Relaxed structures from a DFT study of interstitial O at the 1/2⟨111⟩ screw dislocation in Mo (Im-3m)

They can include metastable forms and reference structures, such as a clean host or a free molecule. Learned potentials proposed many of the starting structures, and made any amorphous part.

The defect in the dipole's cell (Mo693O), relaxed in PBEsol with the first 486 atoms held:
694
Lattice="26.8772 -24.396 1.3538 26.8772 24.396 -1.3538 0 0 8.1315" pbc="T T T"
Mo 27.551 21.079 -1.038
Mo 37.763 12.198 -0.619
Mo 18.612 9.994 -0.378
Mo 33.944 9.976 -0.445
Mo 33.944 14.419 -0.445
Mo 18.619 5.584 -0.28
Mo 22.465 7.778 -0.258
Mo 30.125 7.75 -0.296
Mo 26.304 9.98 -0.275
Mo 22.466 12.197 -0.3
Mo 30.128 12.197 -0.337
Mo 26.304 14.414 -0.275
Mo 22.464 16.616 -0.258
Mo 30.125 16.645 -0.294
Mo 26.291 5.543 -0.197
Mo 26.291 18.851 -0.195
Mo 30.104 21.093 -0.162
Mo 18.591 1.157 -0.052
Mo 9.552 3.385 -0.087
Mo 22.445 3.35 -0.132
Mo 26.25 1.105 -0.048
Mo 26.25 23.29 -0.046
Mo 9.573 7.785 0.066
Mo 18.54 -3.298 0.217
Mo 14.756 -1.093 0.219
Mo 13.46 5.582 0.335
Mo 13.452 9.99 0.295
Mo 36.489 9.981 0.348
Mo 36.489 14.414 0.348
Mo 4.481 -1.073 0.375
Mo 50.574 -1.123 0.409
Mo 14.707 -5.544 0.492
Mo 8.275 1.167 0.533
Mo 17.328 7.789 0.514
Mo 32.672 7.75 0.537
Mo 17.321 12.197 0.467
Mo 32.672 12.197 0.495
Mo 32.671 16.646 0.538
Mo 4.43 3.369 0.609
Mo 21.183 9.991 0.593
Mo 28.854 9.975 0.601
Mo 25.027 12.197 0.622
Mo 21.183 14.403 0.593
Mo 28.854 14.42 0.602
Mo 10.887 -7.77 0.749
Mo 13.476 1.164 0.683
Mo 17.332 3.379 0.684
Mo 28.844 5.531 0.683
Mo 21.181 5.573 0.682
Mo 25.023 7.767 0.661
Mo 25.022 16.627 0.661
Mo 28.843 18.864 0.685
Mo 10.882 -3.336 0.824
Mo 24.998 3.333 0.777
Mo 8.274 5.585 0.841
Mo 24.997 21.062 0.779
Mo 24.946 -1.106 0.948
Mo 21.143 1.14 0.86
Mo 7.066 -5.528 0.996
Mo 17.288 -1.068 1.019
Mo 24.905 -18.852 1.096
Mo 24.905 -5.544 1.097
Mo 21.092 -3.304 1.065
Mo 12.16 3.405 1.129
Mo 12.16 7.783 1.13
Mo 39.037 9.986 1.128
Mo 32.578 -18.811 1.182
Mo 21.071 -16.646 1.194
Mo 28.732 -16.617 1.158
Mo 24.893 -14.415 1.175
Mo 21.069 -12.198 1.237
Mo 28.731 -12.198 1.2
Mo 24.893 -9.98 1.175
Mo 21.071 -7.75 1.196
Mo 28.732 -7.779 1.159
Mo 7.031 -1.067 1.238
Mo 17.253 -14.42 1.345
Mo 32.585 -14.402 1.279
Mo 17.252 -9.977 1.346
Mo 17.254 -5.528 1.26
Mo 16.033 9.992 1.327
Mo 35.216 12.198 1.302
Mo 35.217 16.638 1.335
Mo 13.438 -3.337 1.432
Mo 3.176 1.141 1.397
Mo 16.046 5.584 1.418
Mo 31.4 9.973 1.448
Mo 31.4 14.422 1.449
Mo 13.434 -12.198 1.52
Mo 13.433 -7.771 1.506
Mo 19.9 7.787 1.502
Mo 23.747 9.985 1.53
Mo 19.897 12.197 1.456
Mo 27.58 12.197 1.513
Mo 23.747 14.409 1.53
Mo 31.394 18.871 1.538
Mo 10.846 1.166 1.581
Mo 6.988 3.379 1.576
Mo 19.891 3.368 1.649
Mo 23.737 5.558 1.61
Mo 27.576 7.757 1.552
Mo 27.576 16.637 1.553
Mo 23.736 18.836 1.611
Mo 16.045 1.166 1.726
Mo 27.551 3.316 1.671
Mo 27.551 21.079 1.672
Mo 27.5 -23.273 1.845
Mo 9.613 -5.544 1.763
Mo 27.5 -1.123 1.845
Mo 23.697 1.122 1.766
Mo 23.645 -21.079 1.938
Mo 23.645 -3.317 1.94
Mo 19.838 -1.074 1.882
Mo 10.861 5.582 1.923
Mo 41.585 9.981 1.909
Mo 27.46 -18.837 2
Mo 27.46 -5.559 2.001
Mo 5.78 -3.297 2.04
Mo 9.564 -1.092 2.039
Mo 23.621 -16.638 2.058
Mo 31.297 -16.608 2.109
Mo 27.449 -14.409 2.081
Mo 23.616 -12.198 2.098
Mo 27.449 -9.986 2.081
Mo 23.62 -7.758 2.059
Mo 19.802 -5.525 2.075
Mo 15.989 -3.308 2.129
Mo 37.763 12.198 2.091
Mo 19.796 -14.423 2.162
Mo 31.3 -12.198 2.155
Mo 19.796 -9.974 2.163
Mo 1.927 -1.089 2.201
Mo 14.747 7.785 2.193
Mo 35.164 -14.403 2.285
Mo 15.981 -12.198 2.309
Mo 15.98 -7.759 2.277
Mo 51.823 1.105 2.303
Mo 5.729 1.157 2.31
Mo 14.768 3.384 2.347
Mo 18.612 9.994 2.332
Mo 33.944 9.976 2.265
Mo 33.944 14.419 2.266
Mo 18.619 5.584 2.431
Mo 30.125 7.75 2.415
Mo 26.304 9.98 2.436
Mo 22.466 12.197 2.411
Mo 30.128 12.197 2.373
Mo 26.304 14.414 2.436
Mo 30.125 16.645 2.417
Mo 12.16 -9.986 2.483
Mo 12.16 -5.555 2.483
Mo 12.159 -1.109 2.486
Mo 26.291 5.543 2.514
Mo 22.465 7.778 2.452
Mo 22.464 16.616 2.452
Mo 26.291 18.851 2.515
Mo 30.104 21.093 2.549
Mo 9.552 3.385 2.624
Mo 22.445 3.35 2.579
Mo 26.25 1.105 2.663
Mo 18.591 1.157 2.659
Mo 26.25 23.29 2.665
Mo 26.199 -21.062 2.832
Mo 8.331 -3.307 2.838
Mo 26.198 -3.333 2.834
Mo 22.392 -1.089 2.766
Mo 9.573 7.785 2.777
Mo 22.353 -18.865 2.926
Mo 30.016 -18.822 2.929
Mo 26.174 -16.628 2.949
Mo 26.174 -7.768 2.95
Mo 22.352 -5.531 2.928
Mo 18.54 -3.298 2.928
Mo 14.756 -1.093 2.93
Mo 22.342 -14.42 3.009
Mo 30.013 -14.404 3.018
Mo 26.17 -12.198 2.989
Mo 22.342 -9.975 3.01
Mo 30.013 -9.992 3.018
Mo 13.46 5.582 3.046
Mo 13.452 9.99 3.005
Mo 18.525 -16.647 3.072
Mo 33.869 -16.606 3.099
Mo 18.525 -12.198 3.116
Mo 33.875 -12.198 3.144
Mo 18.525 -7.75 3.074
Mo 4.481 -1.073 3.086
Mo 50.574 -1.123 3.12
Mo 36.489 9.981 3.058
Mo 36.489 14.414 3.059
Mo 14.707 -5.544 3.203
Mo 8.275 1.167 3.243
Mo 17.328 7.789 3.224
Mo 32.672 7.75 3.247
Mo 17.321 12.197 3.178
Mo 32.672 12.197 3.205
Mo 32.671 16.646 3.249
Mo 37.745 -14.406 3.317
Mo 14.708 -9.982 3.263
Mo 4.43 3.369 3.32
Mo 21.183 9.991 3.303
Mo 28.854 9.975 3.312
Mo 25.027 12.197 3.332
Mo 21.183 14.403 3.303
Mo 28.854 14.42 3.313
Mo 13.476 1.164 3.394
Mo 17.332 3.379 3.394
Mo 28.844 5.531 3.393
Mo 21.181 5.573 3.393
Mo 25.023 7.767 3.371
Mo 25.022 16.627 3.372
Mo 28.844 18.864 3.396
Mo 10.887 -7.77 3.459
Mo 10.882 -3.336 3.535
Mo 24.998 3.333 3.488
Mo 24.997 21.062 3.489
Mo 21.143 1.14 3.571
Mo 8.274 5.585 3.552
Mo 28.753 -21.045 3.743
Mo 7.066 -5.528 3.707
Mo 17.288 -1.068 3.73
Mo 24.946 -1.106 3.658
Mo 24.905 -18.852 3.806
Mo 24.905 -5.544 3.808
Mo 21.092 -3.304 3.775
Mo 12.16 3.405 3.839
Mo 12.16 7.783 3.84
Mo 39.037 9.986 3.839
Mo 32.578 -18.811 3.893
Mo 21.071 -16.646 3.905
Mo 28.732 -16.617 3.869
Mo 24.893 -14.415 3.885
Mo 21.069 -12.198 3.948
Mo 28.731 -12.198 3.911
Mo 24.893 -9.98 3.886
Mo 21.071 -7.75 3.906
Mo 28.732 -7.779 3.869
Mo 7.031 -1.067 3.949
Mo 32.585 -14.402 3.989
Mo 17.254 -5.528 3.97
Mo 16.033 9.992 4.037
Mo 35.216 12.198 4.013
Mo 35.217 16.638 4.045
Mo 17.253 -14.42 4.055
Mo 17.253 -9.977 4.056
Mo 13.438 -3.337 4.143
Mo 3.176 1.141 4.108
Mo 16.046 5.584 4.129
Mo 13.434 -12.198 4.23
Mo 13.433 -7.771 4.217
Mo 19.9 7.787 4.213
Mo 23.747 9.985 4.24
Mo 31.4 9.973 4.158
Mo 19.897 12.197 4.166
Mo 27.58 12.197 4.223
Mo 23.747 14.409 4.24
Mo 31.4 14.422 4.159
Mo 31.394 18.871 4.248
Mo 10.846 1.166 4.292
Mo 6.988 3.379 4.286
Mo 23.737 5.558 4.321
Mo 27.576 7.757 4.262
Mo 27.576 16.637 4.264
Mo 23.736 18.836 4.321
Mo 16.045 1.166 4.437
Mo 27.551 3.316 4.381
Mo 19.891 3.368 4.359
Mo 27.551 21.079 4.383
Mo 9.613 -5.544 4.473
Mo 23.697 1.122 4.476
Mo 27.5 -23.273 4.556
Mo 23.645 -21.079 4.649
Mo 19.838 -1.074 4.593
Mo 27.5 -1.123 4.556
Mo 10.861 5.582 4.634
Mo 41.585 9.981 4.619
Mo 27.46 -18.837 4.71
Mo 27.46 -5.559 4.711
Mo 23.645 -3.317 4.651
Mo 9.564 -1.092 4.749
Mo 23.621 -16.638 4.768
Mo 31.297 -16.608 4.82
Mo 27.449 -14.409 4.792
Mo 23.616 -12.198 4.809
Mo 27.449 -9.986 4.792
Mo 23.62 -7.758 4.77
Mo 19.802 -5.525 4.785
Mo 5.78 -3.298 4.751
Mo 15.989 -3.308 4.839
Mo 37.763 12.198 4.802
Mo 19.796 -14.423 4.873
Mo 31.3 -12.198 4.865
Mo 19.796 -9.974 4.874
Mo 1.927 -1.089 4.911
Mo 14.747 7.785 4.903
Mo 35.164 -14.403 4.996
Mo 15.981 -12.198 5.019
Mo 15.98 -7.759 4.987
Mo 51.823 1.105 5.013
Mo 5.729 1.157 5.021
Mo 18.612 9.994 5.043
Mo 33.944 9.976 4.976
Mo 33.944 14.419 4.976
Mo 14.768 3.384 5.058
Mo 18.619 5.584 5.141
Mo 30.125 7.75 5.125
Mo 26.304 9.98 5.146
Mo 22.466 12.197 5.121
Mo 30.128 12.197 5.084
Mo 26.304 14.414 5.146
Mo 30.125 16.645 5.127
Mo 12.16 -9.986 5.193
Mo 12.16 -5.555 5.193
Mo 12.159 -1.109 5.196
Mo 26.291 5.543 5.224
Mo 22.465 7.778 5.163
Mo 22.464 16.616 5.163
Mo 26.291 18.851 5.226
Mo 9.552 3.385 5.334
Mo 22.445 3.35 5.289
Mo 30.104 21.093 5.259
Mo 26.25 1.105 5.373
Mo 18.591 1.157 5.369
Mo 26.25 23.29 5.375
Mo 26.199 -21.062 5.543
Mo 8.331 -3.307 5.549
Mo 26.198 -3.333 5.544
Mo 22.392 -1.089 5.476
Mo 9.573 7.785 5.487
Mo 22.353 -18.865 5.636
Mo 30.016 -18.822 5.64
Mo 22.352 -5.531 5.639
Mo 18.54 -3.298 5.638
Mo 14.756 -1.093 5.64
Mo 26.174 -16.628 5.66
Mo 22.342 -14.42 5.719
Mo 30.013 -14.404 5.729
Mo 26.17 -12.198 5.7
Mo 22.342 -9.975 5.72
Mo 30.013 -9.992 5.729
Mo 26.174 -7.768 5.661
Mo 13.452 9.99 5.716
Mo 18.525 -16.647 5.783
Mo 33.869 -16.606 5.809
Mo 18.525 -12.198 5.827
Mo 18.525 -7.75 5.785
Mo 4.481 -1.073 5.796
Mo 50.574 -1.123 5.83
Mo 13.46 5.582 5.756
Mo 36.489 9.981 5.769
Mo 36.489 14.414 5.769
Mo 33.875 -12.198 5.854
Mo 14.707 -5.544 5.913
Mo 17.328 7.789 5.935
Mo 17.321 12.197 5.888
Mo 32.672 12.197 5.916
Mo 37.745 -14.406 6.027
Mo 14.708 -9.982 5.973
Mo 8.275 1.167 5.954
Mo 4.43 3.369 6.03
Mo 32.672 7.75 5.958
Mo 21.183 9.991 6.014
Mo 28.854 9.975 6.022
Mo 25.027 12.197 6.043
Mo 21.183 14.403 6.014
Mo 28.854 14.42 6.024
Mo 32.671 16.646 5.96
Mo 13.476 1.164 6.105
Mo 17.332 3.379 6.105
Mo 28.844 5.531 6.104
Mo 21.181 5.573 6.103
Mo 25.023 7.767 6.082
Mo 25.022 16.627 6.083
Mo 28.844 18.864 6.107
Mo 10.887 -7.77 6.17
Mo 10.882 -3.336 6.245
Mo 24.998 3.333 6.198
Mo 24.997 21.062 6.2
Mo 21.143 1.14 6.281
Mo 8.274 5.585 6.262
Mo 7.066 -5.528 6.417
Mo 17.288 -1.068 6.44
Mo 24.946 -1.106 6.369
Mo 28.753 -21.045 6.454
Mo 24.905 -18.852 6.517
Mo 24.905 -5.544 6.518
Mo 21.092 -3.304 6.486
Mo 39.037 9.986 6.549
Mo 32.578 -18.811 6.603
Mo 21.071 -16.646 6.615
Mo 28.732 -16.617 6.579
Mo 24.893 -14.415 6.596
Mo 28.731 -12.198 6.621
Mo 24.893 -9.98 6.596
Mo 21.071 -7.75 6.617
Mo 28.732 -7.779 6.58
Mo 12.16 3.405 6.55
Mo 12.16 7.783 6.551
Mo 32.585 -14.402 6.7
Mo 21.069 -12.198 6.658
Mo 17.254 -5.528 6.681
Mo 7.031 -1.067 6.659
Mo 16.033 9.992 6.748
Mo 35.216 12.198 6.724
Mo 17.253 -14.42 6.766
Mo 17.253 -9.977 6.767
Mo 3.176 1.141 6.819
Mo 16.046 5.584 6.839
Mo 35.217 16.638 6.756
Mo 13.434 -12.198 6.941
Mo 13.433 -7.771 6.927
Mo 13.438 -3.337 6.854
Mo 19.9 7.787 6.924
Mo 31.4 9.973 6.869
Mo 19.897 12.197 6.877
Mo 27.58 12.197 6.934
Mo 31.4 14.422 6.87
Mo 10.846 1.166 7.003
Mo 6.988 3.379 6.997
Mo 23.737 5.558 7.032
Mo 27.576 7.757 6.973
Mo 23.747 9.985 6.951
Mo 23.747 14.409 6.951
Mo 27.576 16.637 6.974
Mo 23.736 18.836 7.032
Mo 31.394 18.871 6.959
Mo 16.045 1.166 7.148
Mo 27.551 3.316 7.092
Mo 19.891 3.368 7.07
Mo 9.613 -5.544 7.184
Mo 23.697 1.122 7.187
Mo 27.5 -23.273 7.266
Mo 19.838 -1.074 7.304
Mo 27.5 -1.123 7.266
Mo 10.861 5.582 7.345
Mo 41.585 9.981 7.329
Mo 23.645 -21.079 7.359
Mo 27.46 -18.837 7.421
Mo 27.46 -5.559 7.421
Mo 23.645 -3.317 7.361
Mo 23.621 -16.638 7.479
Mo 31.297 -16.608 7.53
Mo 27.449 -14.409 7.502
Mo 23.616 -12.198 7.519
Mo 27.449 -9.986 7.502
Mo 23.62 -7.758 7.48
Mo 19.802 -5.525 7.496
Mo 5.78 -3.297 7.462
Mo 15.989 -3.308 7.55
Mo 9.564 -1.092 7.46
Mo 19.796 -14.423 7.583
Mo 31.3 -12.198 7.575
Mo 19.796 -9.974 7.584
Mo 1.927 -1.089 7.622
Mo 14.747 7.785 7.614
Mo 35.164 -14.403 7.705
Mo 15.981 -12.198 7.729
Mo 15.98 -7.759 7.698
Mo 51.823 1.105 7.724
Mo 5.729 1.157 7.732
Mo 14.768 3.384 7.769
Mo 12.16 -9.986 7.904
Mo 12.16 -5.555 7.904
Mo 12.159 -1.109 7.907
Mo 22.392 -1.089 8.187
Mo 26.199 -21.062 8.253
Mo 22.353 -18.865 8.346
Mo 22.352 -5.531 8.349
Mo 8.33 -3.307 8.26
Mo 26.198 -3.333 8.254
Mo 30.016 -18.822 8.35
Mo 26.174 -16.628 8.37
Mo 22.342 -14.42 8.429
Mo 30.013 -14.404 8.439
Mo 26.17 -12.198 8.41
Mo 22.342 -9.975 8.43
Mo 30.013 -9.992 8.439
Mo 26.174 -7.768 8.371
Mo 18.525 -16.647 8.493
Mo 33.869 -16.606 8.519
Mo 18.525 -12.198 8.537
Mo 18.525 -7.75 8.495
Mo 33.875 -12.198 8.564
Mo 37.745 -14.406 8.737
Mo 14.708 -9.982 8.684
Mo 28.753 -21.045 9.164
Mo 14.742 12.195 -0.548
Mo 18.614 14.398 -0.372
Mo 30.104 3.305 -0.174
Mo 44.135 5.533 -0.082
Mo 40.318 3.344 0.101
Mo 40.311 7.771 0.154
Mo 46.769 -3.368 0.317
Mo 36.489 5.551 0.396
Mo 42.956 -1.148 0.469
Mo 37.743 -9.996 0.602
Mo 37.73 -5.607 0.556
Mo 36.451 1.097 0.619
Mo 46.718 1.077 0.55
Mo 32.655 3.302 0.661
Mo 46.683 5.526 0.726
Mo 21.182 18.821 0.693
Mo 41.63 -7.792 0.846
Mo 28.805 1.089 0.836
Mo 42.868 3.316 0.803
Mo 32.609 -1.154 0.909
Mo 42.858 7.76 0.927
Mo 28.752 -3.35 1.024
Mo 45.5 -5.587 1.095
Mo 41.666 -3.385 1.064
Mo 39.029 1.129 1.127
Mo 39.036 5.56 1.128
Mo 32.572 -5.588 1.157
Mo 36.435 -3.393 1.183
Mo 49.32 -3.351 1.23
Mo 32.582 -9.996 1.272
Mo 45.476 -1.155 1.348
Mo 35.216 7.76 1.329
Mo 16.036 14.399 1.333
Mo 36.454 -12.2 1.448
Mo 36.441 -7.797 1.407
Mo 49.27 1.089 1.419
Mo 35.206 3.316 1.452
Mo 31.393 5.528 1.528
Mo 19.903 16.606 1.51
Mo 41.625 1.108 1.643
Mo 45.419 3.303 1.595
Mo 40.33 -9.996 1.651
Mo 40.348 -5.604 1.709
Mo 31.358 1.078 1.702
Mo 35.158 -1.154 1.792
Mo 44.212 -7.795 1.88
Mo 31.306 -3.37 1.936
Mo 41.584 5.549 1.861
Mo 31.293 -7.789 2.1
Mo 44.214 -3.384 2.087
Mo 37.764 7.772 2.103
Mo 35.14 -5.593 2.161
Mo 48.02 -1.14 2.233
Mo 37.758 3.345 2.159
Mo 14.742 12.195 2.163
Mo 35.16 -9.996 2.277
Mo 40.384 -1.12 2.31
Mo 33.94 5.531 2.338
Mo 18.614 14.399 2.339
Mo 44.166 1.076 2.421
Mo 47.97 3.304 2.429
Mo 39.037 -12.2 2.482
Mo 39.037 -7.793 2.481
Mo 39.036 -3.431 2.479
Mo 33.908 1.076 2.543
Mo 30.104 3.305 2.536
Mo 44.134 5.531 2.627
Mo 30.054 -1.139 2.732
Mo 37.688 -1.118 2.653
Mo 42.934 -5.594 2.801
Mo 40.316 3.344 2.807
Mo 30.014 -5.574 2.918
Mo 33.859 -3.383 2.875
Mo 40.311 7.772 2.864
Mo 46.768 -3.371 3.027
Mo 33.861 -7.794 3.082
Mo 36.489 5.55 3.105
Mo 42.916 -1.156 3.171
Mo 37.743 -9.995 3.312
Mo 37.726 -5.604 3.253
Mo 36.449 1.109 3.321
Mo 46.716 1.077 3.262
Mo 32.655 3.303 3.37
Mo 46.682 5.527 3.437
Mo 21.182 18.821 3.403
Mo 28.804 1.089 3.546
Mo 42.867 3.316 3.513
Mo 41.633 -7.798 3.556
Mo 32.598 -1.154 3.616
Mo 42.858 7.759 3.638
Mo 28.753 -3.35 3.735
Mo 45.501 -5.589 3.806
Mo 41.638 -3.394 3.777
Mo 39.045 1.128 3.837
Mo 39.037 5.56 3.839
Mo 32.573 -5.587 3.868
Mo 36.407 -3.384 3.897
Mo 49.321 -3.35 3.941
Mo 32.582 -9.996 3.983
Mo 35.216 7.761 4.04
Mo 16.036 14.398 4.045
Mo 36.443 -7.791 4.117
Mo 45.465 -1.155 4.055
Mo 49.269 1.089 4.129
Mo 36.455 -12.2 4.158
Mo 35.206 3.317 4.162
Mo 31.392 5.527 4.239
Mo 19.904 16.606 4.221
Mo 41.623 1.096 4.345
Mo 45.418 3.302 4.304
Mo 40.33 -9.996 4.362
Mo 40.343 -5.607 4.406
Mo 31.356 1.078 4.414
Mo 35.119 -1.147 4.494
Mo 44.211 -7.795 4.59
Mo 31.305 -3.367 4.647
Mo 41.585 5.55 4.57
Mo 31.292 -7.789 4.811
Mo 44.211 -3.379 4.789
Mo 37.764 7.772 4.813
Mo 35.143 -5.595 4.868
Mo 48.02 -1.14 4.942
Mo 37.756 3.345 4.864
Mo 14.742 12.195 4.874
Mo 35.16 -9.998 4.987
Mo 40.375 -1.141 5.01
Mo 33.939 5.533 5.048
Mo 18.614 14.399 5.049
Mo 38.975 -3.483 5.139
Mo 44.162 1.074 5.129
Mo 47.97 3.305 5.139
Mo 39.037 -12.2 5.193
Mo 39.036 -7.793 5.19
Mo 30.103 3.305 5.246
Mo 37.593 -1.032 5.291
Mo 33.902 1.08 5.253
Mo 44.134 5.531 5.339
Mo 30.052 -1.139 5.444
Mo 42.933 -5.595 5.508
Mo 40.314 3.342 5.515
Mo 30.014 -5.574 5.629
Mo 33.856 -3.381 5.589
Mo 40.311 7.772 5.575
Mo 46.768 -3.368 5.737
Mo 33.862 -7.795 5.793
Mo 36.488 5.551 5.817
Mo 42.921 -1.161 5.879
Mo 37.743 -9.996 6.023
Mo 37.728 -5.604 5.976
Mo 36.437 1.12 6.039
Mo 46.715 1.076 5.971
Mo 32.652 3.305 6.082
Mo 46.682 5.526 6.147
Mo 21.182 18.821 6.113
Mo 42.87 3.32 6.221
Mo 41.631 -7.795 6.266
Mo 32.603 -1.154 6.333
Mo 28.805 1.089 6.258
Mo 42.858 7.76 6.348
Mo 28.752 -3.349 6.446
Mo 45.498 -5.587 6.516
Mo 41.68 -3.407 6.481
O 39.037 -1.899 6.547
Mo 39.038 1.163 6.548
Mo 39.036 5.558 6.549
Mo 32.575 -5.586 6.579
Mo 36.394 -3.406 6.612
Mo 32.582 -9.996 6.693
Mo 49.321 -3.35 6.65
Mo 36.443 -7.795 6.828
Mo 45.471 -1.154 6.763
Mo 49.269 1.089 6.839
Mo 35.216 7.761 6.75
Mo 16.036 14.398 6.755
Mo 36.455 -12.201 6.869
Mo 35.203 3.32 6.876
Mo 31.392 5.527 6.949
Mo 19.904 16.605 6.931
Mo 45.421 3.304 7.014
Mo 40.331 -9.996 7.072
Mo 40.345 -5.605 7.117
Mo 31.359 1.077 7.125
Mo 41.637 1.119 7.057
Mo 35.153 -1.159 7.216
Mo 44.211 -7.796 7.301
Mo 41.586 5.55 7.281
Mo 31.305 -3.368 7.358
Mo 31.293 -7.789 7.521
Mo 44.217 -3.382 7.505
Mo 37.764 7.772 7.524
Mo 35.14 -5.595 7.585
Mo 37.759 3.343 7.583
Mo 35.16 -9.997 7.696
Mo 48.022 -1.14 7.652
Mo 40.481 -1.033 7.805
Mo 44.172 1.079 7.842
Mo 47.971 3.305 7.85
Mo 33.941 5.531 7.759
Mo 39.036 -12.201 7.903
Mo 39.037 -7.793 7.904
Mo 39.098 -3.485 7.952
Mo 33.912 1.075 7.967
Mo 37.699 -1.14 8.084
Mo 42.93 -5.596 8.226
Mo 30.054 -1.139 8.154
Mo 30.014 -5.574 8.339
Mo 33.863 -3.379 8.305
Mo 33.862 -7.795 8.504
